Relaxed crystal structures

Ca5As4P4 (C2/m), relaxed in r2SCAN:
{"group": "C2/m", "cell": {"a": 7.038, "b": 12.196, "c": 7.623, "beta": 108.37}, "sites": [["Ca", "2a", 0, 0, 0], ["Ca", "4g", 0, 0.3297, 0], ["Ca", "4h", 0, 0.1619, 0.5], ["As", "8j", 0.2349, 0.3439, 0.7406], ["P", "4i", 0.279, 0, 0.7402], ["P", "4i", 0.454, 0, 0.3394]]}
